Relaxed structures: P-31c Ti3O(0001) on Im-3m W(111)

3 cells of Ti3O(0001) on 4 of W(111), with [10-10] along [10-1]; the film is strained by +0.6% and +0.6% in the plane and −0.3% along its normal. The learned potential PET-MAD placed the film on the substrate, for up to three pairs of terminations. DFT then relaxed up to 6 Å on each side of the interface, with the rest of the substrate held and the rest of the film rigid, and the same atoms of each slab alone.

The interface (18 O, 54 Ti and 52 W atoms), relaxed in r2SCAN+rVV10:
124
Lattice="8.9346 0 0 -4.4673 7.7376 0 0 0 38.4" pbc="T T F"
W -2.229 3.865 6.667
W 2.238 3.865 6.667
W -4.463 7.734 6.667
W 0.005 7.734 6.667
W 2.24 1.286 7.397
W 6.708 1.286 7.397
W 0.007 5.154 7.397
W 4.474 5.154 7.397
W 0.004 2.573 8.184
W 4.471 2.573 8.184
W -2.229 6.442 8.184
W 2.238 6.442 8.184
W -2.23 3.867 9.154
W 2.238 3.867 9.154
W -4.463 7.735 9.154
W 0.004 7.735 9.154
W 2.237 1.288 10.07
W 6.704 1.288 10.07
W 0.003 5.157 10.07
W 4.47 5.157 10.07
W 0.002 2.579 10.98
W 4.469 2.579 10.98
W -2.232 6.447 10.98
W 2.235 6.447 10.98
W 0 0 11.903
W 4.467 0 11.903
W -2.234 3.869 11.903
W 2.234 3.869 11.903
W 2.237 1.288 12.823
W 6.707 1.293 12.822
W 0 5.152 12.822
W 4.471 5.156 12.842
W 0.006 2.576 13.73
W 4.471 2.586 13.719
W -2.237 6.442 13.719
W 2.246 6.441 13.719
W 0.001 0.015 14.628
W -2.221 3.862 14.633
W 2.221 3.86 14.628
W 0.004 7.736 14.591
W 2.234 1.289 15.538
W 6.715 1.289 15.536
W 0.008 5.147 15.536
W 4.478 5.153 15.624
W 4.472 2.532 16.417
W -2.19 6.469 16.419
W 2.206 6.465 16.416
W 0.005 2.576 16.601
W 2.255 3.869 17.241
W 6.694 3.873 17.247
W -4.457 7.721 17.243
W 4.467 0.001 17.265
Ti 2.496 1.14 18.509
Ti 6.447 1.13 18.473
Ti 0.015 5.459 18.47
Ti 4.467 3.317 19.112
Ti 2.946 6.042 19.087
Ti -2.868 6.084 19.114
Ti -0.018 0.816 19.503
Ti -1.536 3.47 19.484
Ti 1.535 3.487 19.503
Ti 4.414 0.035 21.065
Ti 4.469 5.159 21.319
Ti 5.963 2.485 21.436
Ti -1.401 5.207 21.435
Ti 3.029 2.557 21.454
Ti 1.523 5.178 21.479
Ti -2.932 7.71 21.454
Ti 2.982 7.705 21.481
Ti -0.021 2.596 21.572
O 4.476 1.66 22.627
O -1.427 6.907 22.627
O 7.444 1.694 22.713
O 0.028 4.32 22.712
O 3.021 4.295 22.674
O 4.494 6.848 22.673
Ti -0.016 0.822 23.924
Ti 3.024 0.834 23.881
Ti 5.952 0.861 23.878
Ti -1.446 3.42 23.925
Ti 4.458 3.406 23.892
Ti 1.52 3.476 23.926
Ti -2.946 6.045 23.888
Ti -0.003 6.034 23.876
Ti 3.057 5.975 23.924
Ti 1.477 0.008 26.123
Ti 4.512 0.011 26.122
Ti 2.995 2.541 26.123
Ti 0.045 2.59 26.122
Ti 5.944 2.587 26.123
Ti -1.472 5.12 26.123
Ti 1.477 5.166 26.123
Ti 4.512 5.169 26.122
Ti 2.995 7.699 26.123
O 1.505 1.715 27.37
O 4.483 1.711 27.376
O 0.016 4.29 27.376
O 5.972 4.294 27.37
O 1.505 6.873 27.37
O 4.483 6.87 27.376
Ti 0.042 0.842 28.598
Ti 5.952 0.838 28.602
Ti 2.991 0.879 28.596
Ti 1.484 3.418 28.602
Ti 4.509 3.421 28.598
Ti -1.476 3.459 28.596
Ti -2.983 5.997 28.602
Ti 0.042 6 28.598
Ti 2.991 6.038 28.596
Ti 4.411 0.032 30.857
Ti 7.532 0.037 30.858
Ti 5.97 2.495 30.859
Ti -0.056 2.612 30.857
Ti 3.065 2.616 30.858
Ti 1.503 5.074 30.859
Ti -1.403 5.195 30.858
Ti 4.411 5.191 30.857
Ti -2.964 7.653 30.859
O 4.484 1.712 31.795
O 7.459 1.714 31.8
O 0.017 4.291 31.795
O 2.992 4.293 31.8
O -1.475 6.872 31.8
O 4.484 6.87 31.795

The strained slab of P-31c Ti3O(0001) alone (18 O and 54 Ti atoms), relaxed in r2SCAN+rVV10:
72
Lattice="8.9346 0 0 -4.4673 7.7376 0 0 0 25.6" pbc="T T F"
Ti 2.993 0.849 6.505
Ti 5.983 0.833 6.505
Ti 0.036 0.856 6.5
Ti -1.474 3.428 6.505
Ti 1.516 3.413 6.505
Ti 4.503 3.436 6.5
Ti -2.952 5.992 6.505
Ti 0.036 6.015 6.5
Ti 2.993 6.007 6.505
Ti 4.439 0.016 8.675
Ti 7.492 0.017 8.672
Ti 5.965 2.536 8.674
Ti -0.028 2.596 8.675
Ti 3.025 2.596 8.672
Ti 1.498 5.115 8.674
Ti -1.442 5.175 8.672
Ti 4.439 5.175 8.675
Ti -2.969 7.695 8.674
O 4.479 1.714 9.934
O 7.456 1.714 9.935
O 0.011 4.293 9.934
O 2.988 4.293 9.935
O -1.479 6.872 9.935
O 4.479 6.872 9.934
Ti -0.019 0.838 11.181
Ti 3.015 0.837 11.18
Ti 5.971 0.884 11.18
Ti -1.452 3.416 11.18
Ti 4.448 3.417 11.181
Ti 1.503 3.464 11.18
Ti -2.964 6.043 11.18
Ti -0.019 5.996 11.181
Ti 3.015 5.995 11.18
Ti 1.468 0.012 13.395
Ti 4.503 0.015 13.393
Ti 2.986 2.545 13.395
Ti 0.036 2.594 13.393
Ti 5.935 2.591 13.395
Ti -1.481 5.124 13.395
Ti 1.468 5.17 13.395
Ti 4.503 5.173 13.393
Ti 2.986 7.703 13.395
O 1.496 1.718 14.641
O 4.474 1.715 14.648
O 0.007 4.294 14.648
O 5.963 4.298 14.641
O 1.496 6.877 14.641
O 4.474 6.873 14.648
Ti 0.033 0.846 15.869
Ti 5.943 0.842 15.873
Ti 2.982 0.883 15.867
Ti 1.475 3.421 15.873
Ti 4.5 3.425 15.869
Ti -1.485 3.462 15.867
Ti -2.992 6 15.873
Ti 0.033 6.004 15.869
Ti 2.982 6.042 15.867
Ti 4.402 0.036 18.129
Ti 7.523 0.041 18.13
Ti 5.961 2.498 18.131
Ti -0.065 2.615 18.129
Ti 3.056 2.62 18.13
Ti 1.494 5.078 18.131
Ti -1.412 5.199 18.13
Ti 4.402 5.195 18.129
Ti -2.974 7.657 18.131
O 4.475 1.716 19.067
O 7.45 1.718 19.072
O 0.008 4.295 19.067
O 2.983 4.297 19.072
O -1.484 6.876 19.072
O 4.475 6.874 19.067
